Relaxed crystal structures

K5AgAs2 (P63/mmc), relaxed in r2SCAN+rVV10:
{"group": "P6_3/mmc", "cell": {"a": 5.712, "c": 19.249}, "sites": [["K", "2c", "1/3", "2/3", 0.25], ["K", "4e", 0, 0, 0.143], ["K", "4f", "1/3", "2/3", 0.0502], ["Ag", "2d", "1/3", "2/3", 0.75], ["As", "4f", "1/3", "2/3", 0.6204]]}

CsK5As2 (P3m1), relaxed in r2SCAN+rVV10:
{"group": "P3m1", "cell": {"a": 5.791, "c": 10.512}, "sites": [["As", "1b", "1/3", "2/3", 0.24], ["As", "1c", "2/3", "1/3", 0.7573], ["K", "1a", 0, 0, 0.2334], ["K", "1a", 0, 0, 0.7606], ["Cs", "1b", "1/3", "2/3", 0.5852], ["K", "1b", "1/3", "2/3", 0.9202], ["K", "1c", "2/3", "1/3", 0.078], ["K", "1c", "2/3", "1/3", 0.4132]]}

Ca5GeAs2 (Cmcm), relaxed in r2SCAN+rVV10:
{"group": "Cmcm", "cell": {"a": 14.994, "b": 8.508, "c": 6.703}, "sites": [["Ca", "8e", 0.3356, 0, 0], ["Ca", "4c", 0, 0.271, 0.25], ["Ca", "8g", 0.1382, 0.8627, 0.25], ["Ge", "4c", 0, 0.6278, 0.25], ["As", "8g", 0.3104, 0.6877, 0.25]]}

Mg5GeAs2 (R-3m), relaxed in r2SCAN+rVV10:
{"group": "R-3m", "cell": {"a": 4.342, "c": 31.072}, "sites": [["Ge", "3a", 0, 0, 0], ["Mg", "3b", 0, 0, 0.5], ["As", "6c", 0, 0, 0.2163], ["Mg", "6c", 0, 0, 0.0901], ["Mg", "6c", 0, 0, 0.3035]]}

Ca5GeAs2 (Ama2), relaxed in r2SCAN+rVV10:
{"group": "Ama2", "cell": {"a": 6.71, "b": 8.607, "c": 14.839}, "sites": [["Ca", "4a", 0, 0, 0.3333], ["Ca", "4a", 0, 0, 0.6695], ["Ca", "4b", 0.25, 0.2774, -0.0007], ["Ca", "4b", 0.25, 0.8608, 0.1383], ["Ca", "4b", 0.25, 0.8636, 0.8632], ["As", "4b", 0.25, 0.6231, 0.0014], ["Ge", "4b", 0.25, 0.69, 0.3126], ["As", "4b", 0.25, 0.686, 0.686]]}

Li5AgAs2 (R3m), relaxed in r2SCAN+rVV10:
{"group": "R3m", "cell": {"a": 4.375, "c": 21.376}, "sites": [["As", "3a", 0, 0, 0], ["Ag", "3a", 0, 0, 0.1276], ["Li", "3a", 0, 0, 0.2551], ["Li", "3a", 0, 0, 0.3809], ["As", "3a", 0, 0, 0.5077], ["Li", "3a", 0, 0, 0.6291], ["Li", "3a", 0, 0, 0.7529], ["Li", "3a", 0, 0, 0.8764]]}

CsNa5As2 (P3m1), relaxed in r2SCAN:
{"group": "P3m1", "cell": {"a": 5.062, "c": 11.043}, "sites": [["As", "1b", "1/3", "2/3", 0.22], ["As", "1c", "2/3", "1/3", 0.8029], ["Na", "1a", 0, 0, 0.2005], ["Na", "1a", 0, 0, 0.8119], ["Cs", "1b", "1/3", "2/3", 0.5907], ["Na", "1b", "1/3", "2/3", 0.9241], ["Na", "1c", "2/3", "1/3", 0.0605], ["Na", "1c", "2/3", "1/3", 0.3248]]}

CsNa5As2 (P3m1), relaxed in r2SCAN+rVV10:
{"group": "P3m1", "cell": {"a": 5.041, "c": 10.873}, "sites": [["As", "1b", "1/3", "2/3", 0.22], ["As", "1c", "2/3", "1/3", 0.7999], ["Na", "1a", 0, 0, 0.2002], ["Na", "1a", 0, 0, 0.8091], ["Cs", "1b", "1/3", "2/3", 0.5873], ["Na", "1b", "1/3", "2/3", 0.9232], ["Na", "1c", "2/3", "1/3", 0.0609], ["Na", "1c", "2/3", "1/3", 0.3287]]}

CsNa5As2 (P-3m1), relaxed in r2SCAN+rVV10:
{"group": "P-3m1", "cell": {"a": 5.058, "c": 21.303}, "sites": [["As", "2d", "1/3", "2/3", 0.1079], ["As", "2d", "1/3", "2/3", 0.6032], ["Na", "2c", 0, 0, 0.1037], ["Na", "2c", 0, 0, 0.4063], ["Cs", "2d", "1/3", "2/3", 0.2955], ["Na", "2d", "1/3", "2/3", 0.4633], ["Na", "2d", "1/3", "2/3", 0.9682], ["Na", "2d", "1/3", "2/3", 0.8278]]}

RbNa5As2 (P3m1), relaxed in r2SCAN+rVV10:
{"group": "P3m1", "cell": {"a": 5.064, "c": 10.102}, "sites": [["As", "1b", "1/3", "2/3", 0.22], ["As", "1c", "2/3", "1/3", 0.7724], ["Na", "1a", 0, 0, 0.203], ["Na", "1a", 0, 0, 0.7836], ["Rb", "1b", "1/3", "2/3", 0.5746], ["Na", "1b", "1/3", "2/3", 0.9121], ["Na", "1c", "2/3", "1/3", 0.056], ["Na", "1c", "2/3", "1/3", 0.3499]]}

RbNa5As2 (P-3m1), relaxed in r2SCAN+rVV10:
{"group": "P-3m1", "cell": {"a": 5.099, "c": 19.591}, "sites": [["As", "2d", "1/3", "2/3", 0.115], ["As", "2d", "1/3", "2/3", 0.6134], ["Na", "2c", 0, 0, 0.1112], ["Na", "2c", 0, 0, 0.3969], ["Rb", "2d", "1/3", "2/3", 0.2933], ["Na", "2d", "1/3", "2/3", 0.4627], ["Na", "2d", "1/3", "2/3", 0.9635], ["Na", "2d", "1/3", "2/3", 0.8074]]}

RbNa5As2 (P-3m1), relaxed in r2SCAN+rVV10:
{"group": "P-3m1", "cell": {"a": 5.093, "c": 19.238}, "sites": [["As", "2d", "1/3", "2/3", 0.1524], ["As", "2d", "1/3", "2/3", 0.616], ["Na", "2c", 0, 0, 0.1653], ["Na", "2c", 0, 0, 0.3847], ["Rb", "2d", "1/3", "2/3", 0.9459], ["Na", "2d", "1/3", "2/3", 0.77], ["Na", "2d", "1/3", "2/3", 0.3056], ["Na", "2d", "1/3", "2/3", 0.4628]]}

RbNa5As2 (R-3m), relaxed in r2SCAN+rVV10:
{"group": "R-3m", "cell": {"a": 5.058, "c": 60.175}, "sites": [["As", "6c", 0, 0, 0.4445], ["As", "6c", 0, 0, 0.2962], ["Na", "6c", 0, 0, 0.1072], ["Na", "6c", 0, 0, 0.037], ["Rb", "6c", 0, 0, 0.1897], ["Na", "6c", 0, 0, 0.2467], ["Na", "6c", 0, 0, 0.3954], ["Na", "6c", 0, 0, 0.3453]]}
